Relaxed structures from a DFT study of the N vacancy at the threading screw (c-type) dislocation in GaN (P63mc)

They can include metastable forms and reference structures, such as a clean host or a free molecule. Learned potentials proposed many of the starting structures, and made any amorphous part.

The defect in the dipole's cell (Ga336N335, charge -1), relaxed in r2SCAN:
671
Lattice="17.5781 -19.2567 2.5678 20.6375 19.2567 -2.5087 0 0 10.3674" pbc="T T T"
N 15.399 13.267 -1.356
N 16.972 10.523 -1.323
N 23.313 10.565 -1.303
N 24.901 13.327 -1.286
N 20.141 10.549 -1.234
N 18.557 13.304 -1.164
N 21.729 13.322 -1.147
N 23.305 16.089 -0.977
Ga 13.745 8.697 -0.908
Ga 26.518 8.723 -0.897
N 20.139 16.076 -0.921
Ga 15.35 11.433 -0.778
Ga 15.339 5.948 -0.656
Ga 24.908 5.988 -0.698
Ga 16.94 8.695 -0.674
Ga 23.324 8.727 -0.672
Ga 24.927 11.472 -0.731
Ga 20.132 8.713 -0.595
Ga 18.537 11.451 -0.602
Ga 21.731 11.467 -0.589
Ga 18.536 5.96 -0.512
Ga 21.726 5.973 -0.524
Ga 16.942 14.189 -0.539
Ga 23.328 14.217 -0.498
Ga 23.315 3.232 -0.374
Ga 20.135 14.204 -0.438
Ga 16.946 3.211 -0.332
Ga 20.135 3.221 -0.293
N 4.251 3.243 -0.244
Ga 18.545 16.941 -0.2
Ga 21.72 16.959 -0.204
Ga 12.196 0.461 0.02
Ga 15.379 0.465 -0.014
Ga 18.559 0.467 -0.01
Ga 21.729 0.475 -0.017
N 32.807 3.201 0.028
N 7.495 3.233 0.062
N 9.265 0.388 0.236
Ga 2.636 2.289 0.242
Ga 23.377 -2.266 0.348
Ga 5.83 2.289 0.358
Ga 34.455 2.259 0.408
Ga 13.823 -2.287 0.477
N 9.051 5.956 0.504
N 31.221 5.958 0.467
Ga 26.571 -2.268 0.574
N 29.564 3.196 0.626
Ga 31.229 2.211 0.654
N 10.619 8.714 0.698
N 29.655 8.73 0.727
Ga 24.986 -5.015 0.758
N 8.95 -3.149 0.777
N 10.736 3.218 0.81
Ga 32.858 5.006 0.842
N 7.433 -5.929 0.92
Ga 12.243 -5.028 0.905
Ga 10.636 -2.246 0.937
Ga 9.049 2.388 0.875
Ga 7.394 5.038 0.875
N 28.055 5.973 0.911
N 12.217 5.95 0.975
N 13.787 8.705 1.048
Ga 10.649 -7.778 1.137
Ga 26.566 -7.78 1.074
N 26.481 8.737 1.059
Ga 28.149 -4.994 1.178
Ga 8.986 7.789 1.15
N 15.384 11.453 1.177
N 24.898 11.498 1.225
N 31.466 -3.267 1.253
N 5.821 -3.167 1.321
N 26.413 3.258 1.283
Ga 29.692 5.001 1.29
N 15.363 5.924 1.301
N 24.868 5.992 1.254
N 16.956 8.692 1.28
N 23.298 8.736 1.281
Ga 9.065 -4.989 1.362
N 13.792 3.139 1.438
Ga 10.579 5.029 1.393
N 18.539 5.938 1.443
N 21.71 5.958 1.43
N 20.128 8.711 1.358
N 18.549 11.464 1.352
N 21.72 11.484 1.364
N 16.977 14.22 1.416
Ga 7.478 -7.776 1.495
Ga 29.735 -7.792 1.454
Ga 12.159 7.794 1.541
Ga 28.11 7.801 1.532
N 20.139 14.234 1.516
N 23.311 14.251 1.457
N 34.565 -3.189 1.566
Ga 29.961 -2.044 1.608
N 27.919 0.472 1.648
N 16.959 3.168 1.624
N 23.292 3.2 1.58
Ga 31.338 -5.087 1.732
N 7.166 -0.373 1.667
N 20.131 3.184 1.662
Ga 13.747 10.548 1.66
Ga 26.522 10.565 1.712
Ga 5.881 -5.035 1.788
N 4.174 -0.393 1.816
Ga 28.009 2.295 1.789
Ga 26.493 5.089 1.786
Ga 15.339 7.787 1.845
Ga 24.915 7.827 1.837
N 18.56 16.986 1.754
N 21.722 16.999 1.751
Ga 7.402 -2.254 1.892
N 1.044 -0.415 1.872
N 32.958 -0.414 1.924
N 15.402 0.394 1.942
N 18.566 0.418 1.946
N 21.726 0.427 1.94
N 24.856 0.426 1.883
Ga 13.745 5.03 1.87
Ga 16.942 10.532 1.908
Ga 23.328 10.565 1.928
Ga 15.354 13.273 1.876
Ga 24.932 13.316 1.942
N 36.111 -0.427 1.953
N 12.246 0.291 1.975
Ga 18.536 7.793 1.999
Ga 21.729 7.808 1.996
Ga 20.135 10.547 1.997
Ga 12.225 2.22 2.054
Ga 16.941 5.043 2.095
Ga 23.321 5.066 2.06
Ga 18.542 13.283 2.066
Ga 21.735 13.301 2.083
Ga 4.258 -2.282 2.198
N 20.195 -2.331 2.243
Ga 32.948 -2.345 2.211
Ga 24.91 2.318 2.219
N 2.625 2.351 2.199
Ga 20.134 5.052 2.151
N 15.399 -16.035 2.325
N 18.613 -16.024 2.263
N 17.008 -2.341 2.268
N 23.393 -2.326 2.309
Ga 8.807 0.346 2.311
Ga 15.373 2.287 2.313
N 5.807 2.38 2.308
Ga 20.139 16.034 2.31
Ga 23.33 16.053 2.251
N 13.833 -2.364 2.429
Ga 18.552 2.299 2.384
Ga 21.733 2.308 2.366
N 34.453 2.327 2.374
N 16.999 -13.294 2.508
N 20.212 -13.284 2.514
N 18.609 -5.077 2.474
N 21.809 -5.068 2.517
N 26.623 -2.322 2.548
N 18.606 -10.552 2.605
N 17.007 -7.819 2.625
N 20.211 -7.81 2.609
N 15.415 -5.085 2.578
Ga 26.511 -0.384 2.603
Ga 2.615 0.462 2.603
Ga 5.724 0.475 2.591
N 31.232 2.363 2.636
N 13.785 -13.3 2.657
N 23.426 -13.284 2.693
N 15.399 -10.56 2.683
N 21.815 -10.544 2.682
N 23.416 -7.798 2.746
N 25.013 -5.045 2.716
Ga 13.841 -0.461 2.749
Ga 16.995 -0.456 2.69
Ga 20.161 -0.448 2.682
Ga 23.326 -0.432 2.689
Ga 34.56 0.429 2.736
Ga 37.686 0.45 2.692
Ga 17.018 -16.976 2.819
N 13.81 -7.822 2.791
N 8.963 2.271 2.831
N 7.422 5.063 2.828
N 32.842 5.072 2.802
N 12.196 -10.545 2.906
N 25.019 -10.54 2.915
N 12.231 -5.094 2.857
N 10.679 -2.422 2.898
Ga 31.641 0.563 2.88
N 26.613 -7.772 3.033
Ga 18.612 -3.205 2.964
Ga 21.8 -3.191 2.991
Ga 4.206 3.216 2.983
Ga 15.413 -14.232 3.132
Ga 18.607 -14.221 3.066
N 10.609 -7.774 3.095
N 28.23 -4.989 3.145
Ga 15.441 -3.214 3.059
Ga 25.005 -3.151 3.15
Ga 10.717 -0.536 3.108
N 9.032 7.771 3.108
Ga 21.795 -14.216 3.151
Ga 17.014 -11.475 3.238
Ga 20.203 -11.463 3.24
Ga 17.027 -5.965 3.196
Ga 20.211 -5.952 3.17
Ga 32.877 3.205 3.238
Ga 15.428 -8.726 3.338
Ga 18.614 -8.714 3.252
Ga 21.802 -8.701 3.316
Ga 23.401 -5.933 3.293
N 9.011 -4.993 3.323
Ga 7.379 3.184 3.274
N 29.639 5.036 3.252
Ga 13.822 -11.48 3.385
Ga 23.388 -11.458 3.401
N 29.785 -7.779 3.412
Ga 13.852 -5.98 3.379
Ga 12.302 -3.244 3.361
N 10.624 4.974 3.355
Ga 24.985 -8.691 3.531
N 7.434 -7.755 3.453
N 12.201 7.755 3.499
N 28.067 7.8 3.489
Ga 12.237 -8.713 3.566
Ga 26.58 -5.905 3.588
Ga 28.235 -3.109 3.637
N 29.97 -2.195 3.562
N 13.788 10.531 3.616
Ga 10.643 -11.479 3.673
Ga 10.656 -5.939 3.724
N 5.847 -4.981 3.747
N 31.405 -5.047 3.687
N 27.911 2.399 3.734
N 26.434 5.094 3.742
Ga 8.979 5.933 3.728
Ga 31.281 5.943 3.694
N 26.488 10.567 3.668
N 13.79 4.987 3.827
N 15.371 7.766 3.801
N 24.883 7.826 3.791
N 15.379 13.303 3.827
Ga 9.063 -8.7 3.896
Ga 28.15 -8.697 3.87
N 7.432 -2.172 3.852
Ga 29.62 3.212 3.859
N 21.717 7.8 3.949
Ga 10.571 8.709 3.925
N 16.962 10.537 3.861
N 23.308 10.572 3.882
N 24.898 13.329 3.898
Ga 29.737 -5.939 4.05
Ga 9.082 -3.168 3.982
N 12.237 2.177 4
Ga 10.564 3.142 4.003
N 16.958 5.012 4.049
N 23.291 5.047 4.015
N 18.546 7.781 3.952
Ga 29.7 8.716 3.955
N 20.135 10.555 3.95
N 18.546 13.314 4.02
N 21.722 13.327 4.037
Ga 7.48 -5.934 4.147
N 20.128 5.029 4.105
Ga 28.1 5.969 4.136
N 33.013 -2.266 4.166
N 4.261 -2.234 4.154
N 24.854 2.292 4.178
Ga 12.151 5.937 4.202
N 23.297 16.092 4.208
N 15.375 2.246 4.267
N 18.547 2.263 4.338
N 21.711 2.274 4.321
Ga 13.745 8.704 4.275
Ga 26.518 8.727 4.286
N 20.119 16.083 4.265
Ga 31.363 -3.243 4.431
Ga 15.341 11.454 4.405
Ga 5.902 -3.179 4.547
N 5.854 0.536 4.523
Ga 26.45 3.309 4.532
Ga 15.339 5.951 4.528
Ga 24.9 6.008 4.489
Ga 16.935 8.704 4.509
Ga 23.319 8.735 4.513
Ga 24.925 11.475 4.453
N 16.969 -0.494 4.645
N 20.148 -0.486 4.637
N 23.306 -0.478 4.645
N 26.413 -0.457 4.591
N 2.657 0.502 4.556
N 37.698 0.49 4.646
Ga 27.962 0.641 4.636
Ga 20.129 8.717 4.589
Ga 18.532 11.458 4.582
Ga 21.727 11.471 4.596
N 13.771 -0.511 4.705
Ga 29.879 -0.528 4.663
N 31.5 0.491 4.75
N 34.549 0.478 4.689
Ga 13.739 3.201 4.66
Ga 18.534 5.963 4.672
Ga 21.723 5.978 4.66
Ga 16.931 14.203 4.65
Ga 20.127 14.21 4.747
Ga 23.324 14.219 4.686
N 17.013 -16.921 4.777
Ga 34.535 -3.244 4.797
Ga 23.312 3.24 4.807
N 18.595 -3.231 4.92
N 21.803 -3.223 4.948
Ga 7.51 -0.404 4.906
N 4.252 3.242 4.94
Ga 16.947 3.212 4.851
Ga 20.135 3.222 4.891
N 18.606 -14.175 5.021
N 15.389 -3.236 5.016
Ga 18.515 16.95 4.983
Ga 21.708 16.961 4.981
N 15.404 -14.185 5.089
N 21.803 -14.164 5.105
N 20.213 -5.965 5.125
N 25.028 -3.205 5.112
Ga 1.075 -0.465 5.105
Ga 4.267 -0.451 5.051
N 10.464 -0.407 5.089
Ga 24.894 0.509 5.112
N 17.006 -11.446 5.192
N 20.21 -11.437 5.193
N 18.61 -8.705 5.205
N 17.004 -5.971 5.15
Ga 33.002 -0.544 5.206
Ga 36.128 -0.485 5.193
Ga 12.196 0.462 5.204
Ga 15.381 0.465 5.17
Ga 18.563 0.468 5.175
Ga 21.736 0.48 5.171
N 7.495 3.232 5.246
N 32.837 3.223 5.197
N 13.802 -11.45 5.341
N 15.404 -8.711 5.292
N 21.819 -8.701 5.271
N 13.795 -5.968 5.336
N 23.426 -5.956 5.251
N 12.166 -3.21 5.325
N 23.414 -11.444 5.355
N 9.264 0.388 5.421
Ga 2.639 2.289 5.427
Ga 18.607 -16.049 5.491
N 12.199 -8.706 5.523
N 25.022 -8.709 5.488
N 26.631 -5.945 5.547
Ga 17.007 -2.287 5.497
Ga 20.196 -2.281 5.47
Ga 23.391 -2.261 5.532
Ga 5.831 2.288 5.542
Ga 15.424 -16.061 5.551
N 10.607 -11.464 5.631
N 28.292 -3.158 5.622
Ga 34.473 2.262 5.596
Ga 17.011 -13.304 5.737
Ga 20.196 -13.293 5.743
N 10.591 -5.938 5.684
Ga 18.612 -5.037 5.703
Ga 21.803 -5.025 5.746
Ga 13.825 -2.286 5.661
Ga 26.593 -2.219 5.733
N 9.05 5.953 5.687
N 31.229 5.956 5.653
Ga 18.607 -10.544 5.835
N 28.2 -8.723 5.827
Ga 20.207 -7.785 5.839
Ga 15.426 -5.042 5.808
N 29.611 3.181 5.802
Ga 13.827 -13.308 5.883
Ga 23.379 -13.295 5.919
Ga 15.421 -10.552 5.912
Ga 21.796 -10.536 5.91
N 9.021 -8.7 5.853
Ga 17.018 -7.794 5.855
Ga 24.991 -4.999 5.946
Ga 31.296 2.258 5.891
N 10.618 8.707 5.881
N 29.655 8.726 5.911
Ga 13.832 -7.796 6.021
Ga 23.396 -7.774 5.974
N 29.795 -5.953 6.003
N 8.95 -3.148 5.961
N 10.737 3.216 5.994
Ga 32.872 5.016 6.04
Ga 12.235 -10.551 6.133
Ga 24.981 -10.542 6.141
N 7.432 -5.926 6.104
Ga 12.244 -5.027 6.088
Ga 10.636 -2.246 6.122
Ga 9.05 2.387 6.059
Ga 7.394 5.036 6.058
N 28.064 5.955 6.092
N 12.218 5.947 6.158
N 13.79 8.699 6.231
N 26.484 8.728 6.242
Ga 10.65 -7.775 6.321
Ga 26.573 -7.764 6.256
Ga 28.153 -4.972 6.35
Ga 8.985 7.785 6.333
N 31.369 -3.164 6.38
N 24.893 5.959 6.443
N 15.388 11.445 6.357
N 24.9 11.495 6.408
Ga 9.065 -4.988 6.546
N 5.817 -3.166 6.506
N 26.486 3.174 6.48
Ga 29.702 4.994 6.48
N 15.366 5.921 6.484
N 16.959 8.688 6.462
N 20.133 8.707 6.542
N 23.307 8.724 6.466
N 18.551 11.463 6.535
N 21.723 11.48 6.548
Ga 29.735 -7.779 6.639
N 13.795 3.138 6.622
Ga 10.58 5.027 6.577
N 18.544 5.934 6.626
N 21.721 5.948 6.615
N 16.977 14.222 6.603
N 23.312 14.25 6.641
Ga 7.478 -7.774 6.679
Ga 12.159 7.79 6.724
Ga 28.112 7.789 6.715
N 20.14 14.233 6.7
N 34.516 -3.174 6.755
Ga 29.714 -2.258 6.844
N 29.59 -0.299 6.789
N 28.232 0.3 6.788
N 16.965 3.165 6.808
N 20.144 3.178 6.846
N 23.324 3.18 6.764
Ga 13.752 10.539 6.844
Ga 31.322 -5.033 6.895
N 7.164 -0.373 6.851
Ga 26.523 10.559 6.896
N 18.555 16.987 6.934
N 21.721 16.999 6.934
Ga 5.879 -5.034 6.972
N 4.168 -0.392 7
Ga 28.113 2.23 6.96
Ga 26.522 5.044 6.976
Ga 15.342 7.783 7.029
Ga 24.925 7.807 7.021
Ga 7.4 -2.254 7.077
N 1.028 -0.412 7.059
N 36.065 -0.417 7.147
N 15.409 0.393 7.126
N 18.582 0.416 7.13
N 21.771 0.421 7.126
N 24.992 0.397 7.076
Ga 13.747 5.029 7.053
Ga 16.946 10.527 7.091
Ga 23.332 10.558 7.112
Ga 15.36 13.26 7.058
Ga 24.932 13.313 7.125
N 32.846 -0.401 7.151
N 12.25 0.29 7.159
Ga 12.227 2.219 7.239
Ga 23.333 5.051 7.246
Ga 18.54 7.789 7.183
Ga 21.734 7.801 7.18
Ga 20.138 10.544 7.18
Ga 18.543 13.282 7.25
Ga 16.944 5.04 7.279
Ga 20.14 5.048 7.335
Ga 21.736 13.298 7.266
N 18.617 -16.023 7.447
Ga 4.253 -2.281 7.382
N 20.205 -2.331 7.425
Ga 32.885 -2.316 7.417
Ga 24.94 2.293 7.419
N 2.621 2.35 7.383
Ga 23.33 16.053 7.434
N 15.41 -16.031 7.507
N 17.013 -2.34 7.451
N 23.414 -2.333 7.49
Ga 8.806 0.344 7.496
Ga 15.377 2.287 7.497
N 5.805 2.38 7.492
Ga 20.136 16.036 7.491
N 13.835 -2.364 7.612
Ga 18.56 2.297 7.568
Ga 21.749 2.303 7.554
N 34.435 2.328 7.553
N 17.003 -13.292 7.692
N 20.213 -13.284 7.698
N 18.611 -5.075 7.657
N 21.812 -5.067 7.7
N 26.663 -2.381 7.707
N 13.793 -13.294 7.841
N 18.607 -10.551 7.789
N 17.008 -7.817 7.809
N 20.211 -7.809 7.793
N 15.417 -5.084 7.761
Ga 2.605 0.461 7.787
Ga 5.72 0.474 7.775
N 31.204 2.343 7.85
N 23.425 -13.286 7.876
N 15.401 -10.557 7.867
N 21.815 -10.545 7.865
N 23.414 -7.801 7.929
N 25.015 -5.056 7.901
Ga 13.845 -0.462 7.932
Ga 17.004 -0.456 7.873
Ga 26.623 -0.466 7.868
Ga 20.185 -0.449 7.865
Ga 23.386 -0.439 7.869
Ga 31.179 0.428 7.945
Ga 34.457 0.431 7.917
Ga 37.656 0.449 7.876
Ga 17.025 -16.975 8.006
N 13.81 -7.821 7.975
N 12.232 -5.094 8.041
N 8.962 2.27 8.014
N 32.835 5.044 7.996
N 7.421 5.061 8.012
N 12.197 -10.545 8.09
N 25.017 -10.546 8.097
Ga 18.617 -3.203 8.148
N 10.68 -2.422 8.081
N 26.607 -7.793 8.211
Ga 15.444 -3.214 8.243
Ga 21.81 -3.189 8.175
Ga 4.203 3.214 8.166
Ga 15.418 -14.23 8.319
Ga 18.609 -14.221 8.251
Ga 21.795 -14.217 8.335
N 10.609 -7.776 8.279
N 28.223 -5.055 8.305
Ga 25.02 -3.162 8.34
Ga 10.718 -0.536 8.29
N 9.03 7.766 8.292
Ga 17.015 -11.473 8.422
Ga 20.203 -11.463 8.423
Ga 18.615 -8.713 8.435
Ga 17.028 -5.964 8.38
Ga 20.212 -5.95 8.354
Ga 32.836 3.153 8.434
N 29.623 5.02 8.44
Ga 15.429 -8.725 8.522
Ga 21.8 -8.703 8.5
Ga 23.4 -5.937 8.479
N 9.012 -4.994 8.507
Ga 12.303 -3.244 8.545
Ga 7.377 3.182 8.458
N 10.623 4.971 8.538
Ga 13.825 -11.476 8.571
Ga 23.386 -11.461 8.585
N 7.434 -7.757 8.637
N 29.788 -7.797 8.596
Ga 13.853 -5.979 8.563
Ga 24.98 -8.701 8.715
N 12.201 7.75 8.683
N 28.065 7.793 8.672
Ga 12.237 -8.713 8.75
Ga 26.574 -5.935 8.777
N 29.943 -2.366 8.756
N 13.79 10.521 8.8
Ga 10.645 -11.48 8.859
Ga 10.656 -5.94 8.908
N 31.416 -5.069 8.85
N 5.848 -4.982 8.931
Ga 28.215 -3.223 8.915
N 27.921 2.247 8.91
N 26.446 5.053 8.924
Ga 8.977 5.929 8.912
Ga 31.273 5.926 8.876
N 26.489 10.563 8.851
N 7.432 -2.172 9.035
Ga 29.588 3.184 9.047
N 13.79 4.985 9.011
N 15.373 7.761 8.985
N 24.889 7.81 8.973
Ga 9.062 -8.703 9.08
Ga 28.149 -8.706 9.054
N 18.55 7.776 9.136
N 21.72 7.795 9.132
Ga 10.57 8.702 9.109
Ga 29.699 8.71 9.137
Ga 29.746 -5.961 9.229
Ga 9.082 -3.168 9.165
N 12.236 2.176 9.184
Ga 10.563 3.14 9.186
N 16.959 5.011 9.233
N 23.294 5.037 9.198
Ga 7.48 -5.936 9.331
N 4.26 -2.234 9.338
N 20.13 5.026 9.288
Ga 28.096 5.961 9.323
N 32.987 -2.273 9.366
N 24.849 2.266 9.366
Ga 12.15 5.933 9.386
N 15.374 2.245 9.451
N 18.546 2.262 9.522
N 21.709 2.271 9.505
Ga 31.363 -3.296 9.668
Ga 5.902 -3.179 9.73
N 2.653 0.501 9.739
N 5.853 0.536 9.707
Ga 26.478 3.248 9.705
N 16.966 -0.495 9.827
N 20.14 -0.488 9.817
N 23.286 -0.492 9.815
N 26.363 -0.545 9.792
N 37.688 0.489 9.829
Ga 13.738 3.2 9.844
N 13.77 -0.512 9.888
N 31.373 0.47 9.908
N 34.525 0.482 9.869
N 17.005 -16.922 9.962
Ga 34.528 -3.237 9.977
Ga 29.842 -0.773 9.998
N 18.591 -3.232 10.103
N 21.791 -3.229 10.131
Ga 7.51 -0.403 10.089
Ga 27.962 0.482 10.085
N 18.603 -14.178 10.205
N 15.387 -3.238 10.199
Ga 4.265 -0.451 10.233
N 15.4 -14.191 10.273
N 21.801 -14.166 10.288
N 17.002 -5.974 10.334
N 20.209 -5.968 10.308
N 24.994 -3.229 10.299
Ga 1.069 -0.464 10.285
Ga 32.928 -0.498 10.311
N 10.464 -0.408 10.271
Ga 24.876 0.484 10.3
N 17.003 -11.449 10.376
N 20.208 -11.439 10.377
N 18.608 -8.708 10.389
N 23.417 -5.968 10.435
Ga 36.107 -0.483 10.36
N 13.799 -11.459 10.526
N 23.41 -11.449 10.539
N 15.402 -8.714 10.477
N 21.814 -8.705 10.454
N 13.794 -5.97 10.519
N 12.165 -3.211 10.509
Ga 15.406 -16.07 10.734
Ga 18.601 -16.052 10.675
N 12.198 -8.711 10.707
N 25.015 -8.722 10.672
N 26.617 -5.979 10.735
Ga 17.004 -2.288 10.68
Ga 20.19 -2.282 10.653
N 10.604 -11.475 10.816
N 28.194 -3.246 10.819
Ga 17.006 -13.308 10.921
Ga 20.193 -13.295 10.927
N 10.591 -5.94 10.867
Ga 18.61 -5.038 10.887
Ga 21.799 -5.028 10.928
Ga 18.605 -10.547 11.019
N 9.02 -8.704 11.037
N 28.197 -8.733 11.012
Ga 17.016 -7.797 11.039
Ga 20.204 -7.787 11.022
Ga 15.425 -5.043 10.991
Ga 13.817 -13.322 11.067
Ga 23.377 -13.298 11.103
Ga 15.417 -10.557 11.096
Ga 21.793 -10.54 11.094
Ga 13.83 -7.799 11.205
Ga 23.392 -7.781 11.157
N 29.797 -5.971 11.188
Ga 12.232 -10.557 11.317
Ga 24.978 -10.549 11.326
